Relaxed point defects in YTaO4 (C2/c)

Each is one defect in a periodic cell, named by the atoms that it adds and removes. Nearby atoms may have rearranged, and its site needn't be the most stable one. Unless it was free, the lattice is the bulk crystal's, which may come from another functional.

One interstitial P atom (O40PTa10Y10, charge +4, atomic moments summing to 0.8 μB), loosely relaxed in r2SCAN:
61
Lattice="7.1906 5.4835 3.8354 7.1906 -5.4835 3.8354 3.0937 5.4835 -7.6791" pbc="T T T"
O 4.054 5.155 -6.569
O 5.578 3.166 -5.063
Y 7.596 4.093 -4.911
O 6 5.868 -4.932
Ta 4.17 4.351 -4.799
O 2.757 3.187 -4.473
O 11.011 7.899 -3.203
O 11.168 5.177 -3.087
Ta 9.651 6.704 -3.058
O 7.427 2.28 -3.01
Ta 5.881 0.878 -2.886
Y 9.642 1.259 -2.899
Y 2.699 1.538 -2.76
O 11.574 2.371 -2.613
O 4.758 2.325 -2.51
O 7.492 4.688 -2.508
O 7.95 7.351 -2.321
P 7.644 3.284 -1.833
O 9.096 3.101 -1.462
O 9.794 5.994 -1.189
O 6.2 0.331 -1.069
Y 7.847 -1.445 -0.965
Y 4.378 4.123 -0.955
Y 11.212 4.072 -0.996
Ta 14.814 4.253 -0.974
O 13 5.783 -0.889
O 9.445 0.326 -0.836
O 2.645 0.386 -0.768
Ta 7.789 5.906 -0.758
O 6.63 3.191 -0.721
O 13.332 3.177 -0.64
O 10.9 2.368 0.546
O 4.174 2.425 0.706
O 4.537 -0.286 0.842
O 11.469 -0.296 0.8
O 8.365 5.092 0.82
O 14.912 5.088 0.775
Y 12.916 1.555 0.869
Ta 9.613 1.063 0.964
Ta 2.754 1.205 0.989
Y 6.186 1.4 0.984
O 7.852 -0.45 1.122
O 11.444 5.177 1.1
O 8.208 2.216 1.37
O 12.931 3.235 2.485
O 9.505 -2.32 2.561
O 9.833 0.287 2.752
Y 8.11 4.034 2.822
O 6.638 -2.551 2.904
Ta 8.031 -1.225 2.861
O 5.913 2.962 2.9
Ta 11.526 4.368 2.939
O 6.159 0.227 3.038
O 13.014 0.566 3.075
O 10.147 3.169 3.177
O 14.875 2.112 4.274
Y 9.903 1.431 4.773
O 11.704 -0.293 4.992
Ta 13.266 1.262 5.065
O 11.865 2.46 5.066
O 13.586 0.199 6.618

One interstitial P atom (O96PTa24Y24, charge -1), loosely relaxed in r2SCAN:
145
Lattice="0.6019 -5.4835 11.5162 -6.9899 10.9671 0.0033 -6.9899 -10.9671 0.0033" pbc="T T T"
O -9.94 2.331 0.639
O -2.898 2.304 0.637
O -6.398 7.735 0.595
O -6.361 -3.185 0.662
O -5.977 -5.843 0.819
O -2.46 -0.344 0.828
O -9.459 -0.262 0.895
O -6.086 5.081 0.874
Y -7.785 -9.544 0.953
Ta -7.768 -4.362 0.978
Y -11.287 -4.06 1.012
Y -4.286 -4.046 0.961
Ta -11.29 1.08 0.956
Ta -4.31 1.132 0.973
Y -7.831 1.462 1.002
Ta -7.799 6.563 0.952
O -9.64 -5.841 1.114
O -13.094 -0.368 1.076
O -6.123 -0.322 1.108
O -9.63 5.131 1.102
O -5.698 -8.687 1.296
O -2.195 -3.194 1.301
O -5.713 2.31 1.32
O -9.17 -3.217 1.386
O -8.046 -7.794 2.509
O -4.548 -2.296 2.536
O -11.574 -2.339 2.635
O -8.069 3.175 2.569
O -7.608 -5.165 2.741
O -4.125 0.348 2.738
O -11.174 0.328 2.762
O -7.673 5.832 2.76
Y -5.958 -6.944 2.878
Ta -9.45 -6.624 2.875
Y -9.47 -1.441 2.873
Y -2.45 -1.444 2.869
Ta -12.948 -1.105 2.882
Ta -5.957 -1.119 2.874
Y -5.975 4.042 2.911
Ta -9.466 4.371 2.889
O -7.757 -10.622 3.008
O -11.289 -5.146 3.04
O -4.273 -5.143 3.011
O -7.784 0.342 3.044
O -3.867 -7.79 3.237
O -7.359 -2.298 3.222
O -0.368 -2.299 3.218
O -3.874 3.175 3.21
O -2.721 -3.179 4.444
O -6.221 -8.668 4.462
O -9.704 -3.174 4.473
O -6.218 2.297 4.462
O -9.277 -5.818 4.638
O -5.793 -0.344 4.641
O -5.825 -11.311 4.676
O -2.315 -5.827 4.667
Ta -7.619 -9.863 4.805
Ta -4.111 -4.375 4.793
Ta -11.119 -4.341 4.803
Y -7.602 -4.043 4.772
Ta -7.619 1.117 4.81
Y -11.127 1.443 4.813
Y -4.109 1.441 4.809
Y -7.62 6.942 4.804
O -5.906 -5.834 4.923
O -9.452 -0.349 4.945
O -2.406 -0.332 4.923
O -5.968 5.165 4.94
O -8.995 -8.631 5.058
O -5.508 -3.178 5.114
O -9.028 2.294 5.149
O -12.524 -3.173 5.176
O -4.402 3.22 6.296
O -4.392 -7.776 6.378
O -7.865 -2.312 6.36
O -0.89 -2.283 6.385
O -7.478 -10.602 6.613
O -10.924 -5.123 6.566
O -3.948 -5.133 6.58
O -7.454 0.319 6.577
Y -5.792 -12.393 6.73
Y -9.273 -6.889 6.657
Y -2.3 -6.921 6.718
Ta -5.778 -6.566 6.73
Y -5.75 -1.474 6.679
Ta -9.268 -1.134 6.709
Ta -2.287 -1.084 6.726
Ta -5.807 4.361 6.703
O -7.496 -5.087 6.811
O -4.122 0.258 6.788
O -11.117 0.341 6.855
O -7.6 5.841 6.862
O -10.68 -2.305 7.046
O -3.64 -2.332 7.048
O -7.214 3.183 7.02
O -7.18 -7.739 7.087
O -9.547 -8.799 7.842
O -2.584 -8.65 8.285
O -13 -3.18 8.3
O -5.972 -3.152 8.263
O -5.581 -5.796 8.518
O -2.184 -0.36 8.54
O -9.139 -0.343 8.485
O -5.597 5.13 8.476
Ta -3.976 -9.855 8.63
Ta -0.413 -4.373 8.64
Ta -7.409 -4.307 8.609
Y -10.885 -4.023 8.617
Y -3.904 -4.041 8.636
Y -7.543 1.405 8.629
Y -7.501 -9.461 8.698
O -9.058 -5.66 8.698
Ta -4.105 0.914 8.666
O -5.769 -11.294 8.786
O -2.223 -5.838 8.785
O -5.725 -0.46 8.783
O -5.535 2.127 8.844
O -8.789 -3.084 8.934
O -5.344 -8.65 8.98
O -1.809 -3.188 9.006
P -9.978 -8.225 9.548
O -11.166 -2.296 10.191
O -7.628 3.164 10.218
O -4.188 -2.407 10.268
O -3.761 -10.615 10.411
O -7.442 -7.623 10.352
O -0.217 -5.157 10.409
O -7.251 -5.038 10.422
Ta -8.894 -6.435 10.536
O -3.916 0.165 10.507
Y -5.456 3.972 10.502
Ta -5.573 -12.08 10.555
Y -5.437 -6.89 10.572
Ta -2.006 -6.599 10.565
Y -2.091 -1.465 10.581
Y -9.074 -1.447 10.563
Ta -5.57 -1.19 10.602
O -7.377 -10.615 10.72
O -10.799 -5.116 10.657
O -3.837 -5.143 10.714
O -7.393 0.306 10.681
O -6.966 -13.272 10.903
O -3.401 -7.801 10.909
O -7.008 -2.341 10.938
O -10.423 -7.629 11.371

One interstitial Cu atom (CuO40Ta10Y10, charge +3), loosely relaxed in r2SCAN:
61
Lattice="7.1906 5.4835 3.8354 7.1906 -5.4835 3.8354 3.0937 5.4835 -7.6791" pbc="T T T"
O 3.998 5.146 -6.621
O 5.514 3.14 -5.081
O 5.922 5.794 -4.994
Ta 4.098 4.34 -4.852
Y 7.585 4.04 -4.796
O 2.689 3.141 -4.537
O 7.393 2.34 -3.185
O 10.895 7.821 -3.236
O 11.375 5.148 -3.116
Ta 5.988 1.16 -2.92
Y 9.47 1.402 -2.906
Ta 9.47 6.658 -2.905
O 7.564 5.146 -2.695
O 11.546 2.342 -2.63
O 8.044 7.819 -2.576
O 4.575 2.321 -2.549
O 9.288 3.101 -1.298
O 9.667 5.793 -1.186
O 6.091 0.341 -1.113
Y 7.817 -1.445 -0.963
Y 4.329 4.034 -0.985
Y 11.353 4.038 -1.013
Ta 7.911 4.294 -1.014
Ta 14.845 4.338 -0.96
O 2.566 0.343 -0.852
O 9.444 0.297 -0.902
O 13.013 5.792 -0.818
O 13.428 3.137 -0.735
O 6.418 3.258 -0.621
O 11.105 2.279 0.518
O 4.081 2.322 0.582
O 11.395 -0.352 0.741
Y 13.252 1.417 0.734
O 7.897 5.208 0.708
Ta 9.665 1.116 0.817
O 14.938 5.144 0.808
O 4.523 -0.253 0.852
Y 9.66 6.976 0.878
Ta 2.669 1.162 0.953
Y 6.189 1.493 0.988
O 11.325 5.23 1.017
O 7.951 -0.277 1.159
O 8.326 2.353 1.246
O 9.43 -2.225 2.488
O 12.77 3.225 2.518
O 5.97 3.14 2.569
O 10.16 0.651 2.76
Y 8.032 4.039 2.83
Ta 7.937 -1.189 2.881
O 12.875 0.652 2.944
Cu 11.518 1.907 2.853
Ta 11.518 4.71 2.852
O 6.182 0.308 3.054
O 6.559 -2.381 3.163
O 10.268 3.226 3.185
O 14.711 2.353 4.458
Ta 13.374 1.116 4.885
O 11.636 -0.352 4.963
Y 9.786 1.418 4.969
O 11.933 2.279 5.184
O 13.591 0.295 6.605

One interstitial Cu atom (CuO40Ta10Y10, charge -1), loosely relaxed in r2SCAN:
61
Lattice="7.1906 5.4835 3.8354 7.1906 -5.4835 3.8354 3.0937 5.4835 -7.6791" pbc="T T T"
O 3.965 5.189 -6.585
O 5.502 3.197 -5.128
O 5.936 5.855 -4.934
Y 7.61 4.071 -4.799
Ta 4.094 4.357 -4.824
O 2.699 3.186 -4.449
O 7.384 2.371 -3.265
O 10.822 7.841 -3.198
O 11.25 5.19 -3.018
Y 9.446 1.485 -2.884
Ta 9.431 6.632 -2.898
Ta 6 1.168 -2.835
O 7.7 5.203 -2.714
O 11.584 2.358 -2.56
O 4.602 2.377 -2.492
O 8.046 7.839 -2.544
O 9.236 3.195 -1.43
O 6.258 0.452 -1.054
O 9.638 5.922 -1.097
Y 7.753 -1.419 -0.971
Y 11.355 4.139 -0.991
Ta 14.807 4.463 -0.965
O 9.472 0.297 -0.85
Y 4.379 4.055 -0.944
Ta 7.909 4.462 -0.87
O 2.489 0.407 -0.831
O 13.092 5.898 -0.848
O 13.415 3.237 -0.618
O 6.507 3.261 -0.529
O 11.052 2.18 0.578
O 4.083 2.341 0.625
O 11.454 -0.383 0.803
O 4.436 -0.301 0.762
O 14.965 5.18 0.842
Y 13.177 1.476 0.943
Cu 9.61 3.501 0.858
O 7.727 5.371 0.902
Ta 9.667 0.907 0.975
Ta 2.685 1.148 0.964
Y 6.149 1.466 0.967
O 11.592 5.33 1.039
Y 9.656 6.94 0.959
O 7.897 -0.396 1.119
O 8.27 2.151 1.391
O 5.907 3.235 2.532
O 12.818 3.249 2.475
O 9.432 -2.318 2.551
O 9.872 0.273 2.787
Ta 11.372 4.409 2.789
Ta 8.034 -1.139 2.907
Y 7.976 4.123 2.893
O 6.204 0.364 2.993
O 13.12 0.434 2.971
O 6.621 -2.292 3.212
O 10.066 3.162 3.351
O 14.71 2.397 4.425
Ta 13.317 1.181 4.76
Y 9.858 1.474 4.815
O 11.553 -0.303 4.907
O 11.918 2.368 5.191
O 13.407 0.422 6.606

One interstitial Cu atom (CuO40Ta10Y10, charge -3), loosely relaxed in r2SCAN:
61
Lattice="7.1906 5.4835 3.8354 7.1906 -5.4835 3.8354 3.0937 5.4835 -7.6791" pbc="T T T"
O 3.938 5.147 -6.619
O 5.441 3.151 -5.126
O 5.835 5.796 -4.923
Y 7.548 3.988 -4.751
Ta 4.087 4.408 -4.829
O 2.712 3.173 -4.473
O 10.866 7.782 -3.255
O 7.281 2.26 -3.2
O 11.161 5.123 -2.992
Y 9.351 1.471 -2.888
Ta 9.463 6.579 -2.908
Ta 5.73 1.025 -2.841
O 7.715 5.121 -2.799
O 11.547 2.309 -2.576
O 8.071 7.778 -2.563
O 4.479 2.343 -2.456
O 9.219 3.184 -1.356
O 9.561 5.849 -1.119
Y 7.857 -1.397 -0.97
O 6.379 0.458 -0.997
Y 11.308 4.034 -1.009
Y 4.301 4.063 -0.957
Ta 7.823 4.372 -0.958
Ta 14.816 4.405 -0.973
O 6.22 5.703 -0.926
O 13.091 5.761 -0.887
O 9.571 0.325 -0.795
O 2.508 0.5 -0.827
O 13.46 3.145 -0.682
O 6.433 3.192 -0.54
O 11.09 2.298 0.39
O 4.066 2.392 0.622
O 11.468 -0.406 0.84
O 8.025 5.121 0.828
O 15.064 5.076 0.808
O 4.476 -0.155 0.909
Y 13.174 1.406 0.917
O 11.146 5.191 0.903
Y 9.583 6.94 0.918
Ta 2.697 1.16 0.96
Y 6.228 1.493 0.997
O 7.832 -0.373 1.088
Ta 9.779 1.07 1.069
O 8.374 2.274 1.388
O 12.958 3.403 2.327
O 9.339 -2.345 2.487
O 5.96 3.227 2.515
Cu 11.422 2.176 2.714
O 9.613 0.146 2.847
Ta 11.743 4.798 2.816
Ta 7.971 -1.129 2.864
Y 8.084 4.088 2.865
O 6.217 0.354 2.985
O 6.554 -2.301 3.278
O 10.152 3.486 3.296
O 14.647 2.306 4.347
Ta 13.225 1.114 4.68
Y 9.872 1.454 4.782
O 11.593 -0.334 4.871
O 11.935 2.377 5.252
O 13.472 0.401 6.5

One interstitial Cu atom (CuO40Ta10Y10, charge -2, atomic moments summing to 0.8 μB), loosely relaxed in r2SCAN:
61
Lattice="7.1906 5.4835 3.8354 7.1906 -5.4835 3.8354 3.0937 5.4835 -7.6791" pbc="T T T"
O 4.032 5.209 -6.602
O 5.482 3.211 -5.143
O 5.966 5.863 -4.927
Y 7.606 4.069 -4.8
Ta 4.071 4.39 -4.796
O 2.705 3.177 -4.408
O 7.391 2.361 -3.277
O 10.802 7.85 -3.187
O 11.188 5.209 -3.001
Y 9.47 1.49 -2.888
Ta 9.425 6.622 -2.898
Ta 6.001 1.167 -2.845
O 7.697 5.189 -2.705
O 11.607 2.366 -2.57
O 4.616 2.382 -2.485
O 8.039 7.832 -2.532
O 9.221 3.191 -1.434
O 6.234 0.447 -1.067
O 9.607 5.919 -1.082
Y 7.764 -1.416 -0.974
Y 11.344 4.122 -0.987
Ta 14.81 4.461 -0.964
O 9.491 0.252 -0.905
Y 4.365 4.057 -0.939
Ta 7.912 4.468 -0.855
O 13.09 5.897 -0.857
O 2.519 0.411 -0.846
O 13.422 3.24 -0.623
O 6.508 3.265 -0.516
O 11.064 2.176 0.474
O 4.089 2.337 0.612
O 11.532 -0.362 0.826
O 4.431 -0.309 0.758
O 14.958 5.178 0.839
Y 13.147 1.477 0.947
Cu 9.614 3.462 0.852
O 7.739 5.382 0.919
Ta 9.673 0.868 0.972
Ta 2.695 1.131 0.969
Y 6.182 1.469 0.967
O 11.582 5.347 1.015
Y 9.657 6.943 0.958
O 7.811 -0.369 1.099
O 8.263 2.154 1.482
O 9.423 -2.323 2.508
O 5.908 3.24 2.534
O 12.813 3.256 2.452
O 9.839 0.229 2.836
Ta 11.365 4.416 2.771
Ta 8.054 -1.105 2.881
Y 8.003 4.102 2.884
O 6.167 0.375 2.996
O 13.135 0.431 2.985
O 6.638 -2.274 3.23
O 10.083 3.163 3.374
O 14.696 2.402 4.415
Ta 13.316 1.18 4.771
Y 9.837 1.482 4.821
O 11.561 -0.303 4.911
O 11.916 2.361 5.203
O 13.412 0.424 6.614

One interstitial Cu atom (CuO40Ta10Y10, atomic moments summing to 0.8 μB), loosely relaxed in r2SCAN:
61
Lattice="7.1906 5.4835 3.8354 7.1906 -5.4835 3.8354 3.0937 5.4835 -7.6791" pbc="T T T"
O 3.955 5.193 -6.568
O 5.513 3.201 -5.134
O 5.922 5.857 -4.935
Y 7.611 4.071 -4.794
Ta 4.11 4.37 -4.809
O 2.706 3.198 -4.452
O 7.36 2.348 -3.235
O 10.842 7.844 -3.188
O 11.27 5.197 -3.035
Ta 5.97 1.149 -2.865
Y 9.441 1.487 -2.87
Ta 9.44 6.643 -2.894
O 7.664 5.206 -2.753
O 11.572 2.356 -2.572
O 4.583 2.358 -2.52
O 8.047 7.839 -2.545
O 9.219 3.216 -1.385
O 6.156 0.399 -1.076
Y 11.385 4.12 -1.059
O 9.619 5.9 -1.108
Y 7.778 -1.422 -0.968
Ta 14.81 4.436 -0.961
Y 4.356 4.052 -0.944
Ta 7.837 4.467 -0.938
O 9.468 0.321 -0.841
O 2.513 0.386 -0.82
O 5.99 5.884 -0.841
O 13.037 5.872 -0.848
O 6.477 3.235 -0.564
O 13.417 3.219 -0.635
O 11.047 2.243 0.572
O 4.083 2.339 0.626
O 4.474 -0.3 0.816
O 11.453 -0.35 0.813
Cu 9.588 3.568 0.815
O 14.951 5.178 0.835
Y 13.163 1.481 0.946
O 7.84 5.292 0.884
Ta 9.668 0.955 0.974
Ta 2.682 1.151 0.965
Y 6.162 1.473 0.969
Y 9.653 6.974 0.957
O 7.886 -0.357 1.109
O 11.46 5.253 1.056
O 8.271 2.215 1.396
O 9.425 -2.299 2.546
O 12.851 3.23 2.502
O 5.911 3.217 2.551
O 9.872 0.302 2.778
Ta 8.02 -1.121 2.893
Ta 11.464 4.432 2.862
O 6.217 0.369 3.005
Y 7.956 4.107 2.958
O 6.614 -2.285 3.222
O 10.099 3.204 3.295
O 14.726 2.376 4.449
Ta 13.345 1.157 4.792
Y 9.871 1.485 4.797
O 11.564 -0.306 4.924
O 11.946 2.349 5.168
O 13.463 0.394 6.61

One interstitial Cu atom (CuO40Ta10Y10, charge +2, atomic moments summing to 0.9 μB), loosely relaxed in r2SCAN:
61
Lattice="7.1906 5.4835 3.8354 7.1906 -5.4835 3.8354 3.0937 5.4835 -7.6791" pbc="T T T"
O 3.991 5.152 -6.616
O 5.518 3.155 -5.102
O 5.943 5.807 -4.997
Y 7.6 4.043 -4.817
Ta 4.1 4.347 -4.848
O 2.693 3.155 -4.525
O 7.39 2.338 -3.208
O 10.884 7.821 -3.228
O 11.34 5.153 -3.079
Ta 5.981 1.162 -2.911
Y 9.47 1.416 -2.906
Ta 9.469 6.646 -2.906
O 7.601 5.154 -2.732
O 4.572 2.332 -2.558
O 11.549 2.337 -2.603
O 8.055 7.821 -2.582
O 9.261 3.14 -1.31
O 9.649 5.814 -1.164
O 6.1 0.368 -1.116
Y 7.804 -1.437 -0.973
Y 4.328 4.041 -0.984
Y 11.341 4.043 -0.995
Ta 7.886 4.332 -1.013
Ta 14.842 4.347 -0.964
O 9.459 0.307 -0.891
O 2.557 0.367 -0.852
O 12.997 5.806 -0.814
O 13.424 3.154 -0.711
O 6.424 3.246 -0.632
O 11.087 2.28 0.536
O 4.084 2.332 0.59
O 11.439 -0.349 0.742
O 7.933 5.188 0.741
O 4.528 -0.264 0.835
Y 13.249 1.423 0.758
O 14.95 5.153 0.804
Ta 9.655 1.102 0.856
Ta 2.674 1.163 0.943
Y 9.661 6.972 0.897
Y 6.187 1.489 0.97
O 11.319 5.22 1.032
O 7.913 -0.296 1.126
O 8.315 2.339 1.258
O 9.424 -2.238 2.498
O 12.822 3.244 2.486
O 5.964 3.155 2.555
O 10.059 0.543 2.736
Y 8.042 4.046 2.841
Ta 7.962 -1.151 2.88
Cu 11.517 1.848 2.852
Ta 11.519 4.629 2.851
O 6.197 0.331 3.032
O 12.976 0.545 2.967
O 6.588 -2.343 3.176
O 10.214 3.244 3.217
O 14.721 2.339 4.446
Ta 13.382 1.102 4.848
Y 9.787 1.423 4.946
O 11.598 -0.35 4.961
O 11.949 2.28 5.168
O 13.579 0.307 6.594

One interstitial Cu atom (CuO96Ta24Y24, charge +1), loosely relaxed in r2SCAN:
145
Lattice="0.6019 -5.4835 11.5162 -6.9899 10.9671 0.0033 -6.9899 -10.9671 0.0033" pbc="T T T"
O -6.447 -3.177 0.612
O -9.91 2.328 0.63
O -2.92 2.307 0.613
O -6.437 7.799 0.633
O -6.03 -5.815 0.808
O -9.469 -0.306 0.846
O -2.501 -0.339 0.812
O -5.989 5.145 0.825
Y -7.815 -9.52 0.953
Ta -7.805 -4.389 1.006
Y -4.333 -4.034 0.96
Ta -11.308 1.145 0.987
Ta -4.322 1.12 0.957
Y -7.813 1.455 0.981
Ta -7.838 6.605 0.963
O -9.622 -5.835 1.132
Y -11.405 -4.052 1.107
O -13.115 -0.326 1.099
O -6.147 -0.336 1.098
O -9.638 5.151 1.104
O -5.721 -8.64 1.299
O -9.228 -3.192 1.328
O -2.24 -3.172 1.297
O -5.717 2.314 1.301
O -4.578 -2.306 2.53
O -8.065 3.183 2.546
O -8.056 -7.802 2.55
O -11.563 -2.301 2.574
O -4.152 0.34 2.73
O -11.137 0.354 2.748
O -7.641 5.832 2.734
O -7.627 -5.152 2.77
Y -5.963 -6.924 2.89
Ta -9.458 -6.623 2.899
Y -9.461 -1.432 2.898
Y -2.48 -1.44 2.873
Ta -12.968 -1.105 2.881
Ta -5.974 -1.116 2.875
Y -5.974 4.029 2.901
Ta -9.465 4.372 2.883
O -7.785 -10.622 3.005
O -4.294 -5.138 3.019
O -7.784 0.347 3.032
O -11.291 -5.161 3.056
O -3.869 -7.789 3.221
O -7.372 -2.308 3.216
O -0.377 -2.299 3.217
O -3.875 3.165 3.221
O -6.209 -8.66 4.451
O -9.711 -3.179 4.466
O -2.72 -3.172 4.453
O -6.214 2.307 4.465
O -5.792 -11.304 4.648
O -9.287 -5.829 4.668
O -2.301 -5.821 4.654
O -5.798 -0.344 4.651
Ta -7.614 -9.842 4.773
Ta -11.106 -4.365 4.825
Ta -4.119 -4.358 4.795
Y -7.612 -4.036 4.807
Ta -7.61 1.119 4.811
Y -11.104 1.449 4.81
Y -4.119 1.439 4.786
Y -7.614 6.924 4.8
O -5.931 -5.818 4.946
O -2.441 -0.343 4.927
O -9.431 -0.338 4.953
O -5.94 5.137 4.956
O -9.011 -8.66 5.136
O -12.508 -3.181 5.15
O -5.519 -3.171 5.137
O -9.008 2.309 5.148
O -4.361 -7.781 6.381
O -7.86 -2.305 6.384
O -0.866 -2.318 6.372
O -4.36 3.174 6.384
O -7.429 -10.639 6.543
O -10.934 -5.14 6.59
O -3.945 -5.134 6.575
O -7.435 0.341 6.586
Y -5.76 -12.421 6.702
Y -9.257 -6.918 6.714
Y -2.262 -6.921 6.717
Ta -5.747 -6.582 6.719
Y -5.763 -1.441 6.709
Ta -9.255 -1.114 6.727
Ta -2.271 -1.136 6.695
Ta -5.76 4.362 6.73
O -4.101 0.333 6.83
O -7.578 -5.129 6.861
O -11.079 0.348 6.872
O -7.582 5.824 6.865
O -7.152 -7.781 7.029
O -3.672 -2.314 7.048
O -10.656 -2.304 7.061
O -7.156 3.174 7.072
O -9.491 -8.676 8.277
O -13.002 -3.17 8.303
O -6.008 -3.155 8.301
O -9.491 2.313 8.303
Y -7.317 -9.533 8.495
O -5.6 -5.807 8.502
O -9.084 -0.333 8.504
O -2.106 -0.35 8.465
O -5.588 5.146 8.505
Ta -3.892 -9.844 8.639
Ta -0.42 -4.364 8.634
Ta -7.41 -4.337 8.622
Y -10.908 -4.028 8.634
Y -3.913 -4.036 8.634
Ta -3.923 1.095 8.595
Y -7.398 1.448 8.642
O -5.742 -11.305 8.775
O -9.249 -5.788 8.763
O -2.241 -5.822 8.78
O -5.701 -0.333 8.793
O -5.294 -8.651 8.968
O -8.81 -3.155 8.978
O -1.82 -3.176 8.979
O -5.284 2.306 8.988
O -7.667 -7.715 10.15
O -11.153 -2.305 10.226
O -4.165 -2.283 10.218
O -7.656 3.181 10.22
O -3.749 -10.624 10.418
O -7.275 -5.114 10.411
O -0.246 -5.135 10.413
O -3.692 0.393 10.431
Ta -5.551 -12.085 10.544
Cu -9.053 -9.196 10.572
Y -5.557 -6.914 10.554
Ta -2.07 -6.599 10.554
Ta -9.058 -6.472 10.562
Y -2.07 -1.459 10.554
Y -9.058 -1.434 10.563
Ta -5.577 -1.12 10.572
Y -5.57 4.051 10.562
O -7.436 -10.573 10.685
O -10.84 -5.116 10.712
O -3.895 -5.135 10.695
O -7.38 0.342 10.7
O -6.963 -13.248 10.895
O -3.473 -7.786 10.896
O -6.965 -2.306 10.898
O -10.449 -7.718 10.967

One interstitial S atom (O40STa10Y10, charge -2), loosely relaxed in r2SCAN:
61
Lattice="7.1906 5.4835 3.8354 7.1906 -5.4835 3.8354 3.0937 5.4835 -7.6791" pbc="T T T"
O 3.899 5.209 -6.574
O 5.482 3.159 -5.036
O 5.92 5.804 -4.972
Y 7.599 4.079 -4.815
Ta 4.114 4.407 -4.805
O 2.757 3.163 -4.469
O 7.347 2.334 -3.22
O 10.823 7.783 -3.247
O 11.169 5.119 -3.029
Ta 5.965 1.148 -2.901
Y 9.471 1.484 -2.865
Ta 9.447 6.566 -2.912
O 7.656 5.165 -2.78
O 11.605 2.344 -2.659
O 8.093 7.805 -2.589
O 4.538 2.277 -2.507
O 9.171 3.226 -1.398
O 6.199 0.475 -1.136
O 9.601 5.84 -1.103
Y 7.909 -1.385 -0.992
Y 4.27 4.025 -0.96
Y 11.291 4.029 -1.013
Ta 7.799 4.422 -0.96
Ta 14.81 4.392 -0.989
O 2.512 0.458 -0.866
O 9.483 0.3 -0.843
O 6.177 5.802 -0.822
O 12.982 5.811 -0.838
O 13.432 3.191 -0.676
O 6.414 3.217 -0.597
O 11.048 2.145 0.065
O 4.08 2.334 0.612
O 11.478 -0.396 0.836
O 4.627 -0.266 0.811
O 8.033 5.139 0.839
O 15.015 5.177 0.764
Ta 2.688 1.117 0.921
Y 6.197 1.472 0.93
Y 13.139 1.505 0.935
Y 9.644 6.919 0.933
Ta 9.697 1.088 0.987
O 7.824 -0.321 1.06
O 11.282 5.065 1.11
O 8.348 2.331 1.342
O 13.144 3.453 2.412
O 9.368 -2.367 2.468
O 5.927 3.211 2.504
S 11.187 1.969 2.62
Ta 7.996 -1.137 2.829
O 9.635 0.091 2.773
Y 8.006 4.105 2.909
Ta 11.51 4.347 2.899
O 6.192 0.357 2.971
O 6.573 -2.297 3.258
O 9.92 3.668 3.831
O 14.734 2.33 4.454
Ta 13.343 1.138 4.797
Y 9.827 1.511 4.8
O 11.577 -0.307 4.907
O 11.986 2.327 5.291
O 13.567 0.374 6.558

One interstitial S atom (O40STa10Y10), loosely relaxed in r2SCAN:
61
Lattice="7.1906 5.4835 3.8354 7.1906 -5.4835 3.8354 3.0937 5.4835 -7.6791" pbc="T T T"
O 3.972 5.167 -6.601
O 5.515 3.187 -5.074
O 5.885 5.86 -4.929
Y 7.612 4.066 -4.802
Ta 4.136 4.409 -4.803
O 2.769 3.163 -4.49
O 10.864 7.773 -3.265
O 7.381 2.367 -3.23
O 11.236 5.121 -3.001
Ta 5.96 1.202 -2.913
Y 9.448 1.465 -2.886
Ta 9.459 6.604 -2.9
O 7.602 5.197 -2.763
O 11.54 2.343 -2.594
O 8.061 7.808 -2.577
O 4.571 2.386 -2.535
O 9.168 3.232 -1.365
O 6.108 0.452 -1.084
O 9.612 5.851 -1.112
Y 7.906 -1.454 -0.999
Y 4.281 4.07 -0.953
Y 11.278 4.077 -0.995
Ta 7.775 4.398 -0.988
Ta 14.791 4.408 -0.953
O 9.472 0.288 -0.884
O 2.588 0.379 -0.85
O 13.028 5.891 -0.852
O 5.972 5.89 -0.829
O 6.364 3.236 -0.638
O 13.384 3.234 -0.599
O 10.991 2.204 0.268
O 4.009 2.38 0.651
O 11.405 -0.317 0.836
O 7.97 5.139 0.805
O 14.94 5.201 0.818
O 4.522 -0.224 0.893
Y 9.688 6.944 0.937
Ta 9.5 0.951 0.958
Ta 2.643 1.135 0.953
Y 6.059 1.505 0.995
Y 13.125 1.49 0.957
O 11.476 5.289 1.044
O 7.894 -0.423 1.079
O 8.1 2.172 1.149
S 10.44 2.867 2.044
O 9.397 -2.354 2.539
O 5.907 3.207 2.567
O 13.042 3.321 2.596
O 9.714 0.236 2.782
Ta 8.012 -1.159 2.904
Y 8.018 4.067 2.859
Ta 11.702 4.601 2.881
O 6.226 0.325 3.008
O 6.588 -2.324 3.21
O 10.088 3.422 3.723
O 14.788 2.299 4.447
Ta 13.376 1.135 4.801
Y 9.87 1.438 4.842
O 11.551 -0.32 4.938
O 11.983 2.311 5.164
O 13.545 0.342 6.582
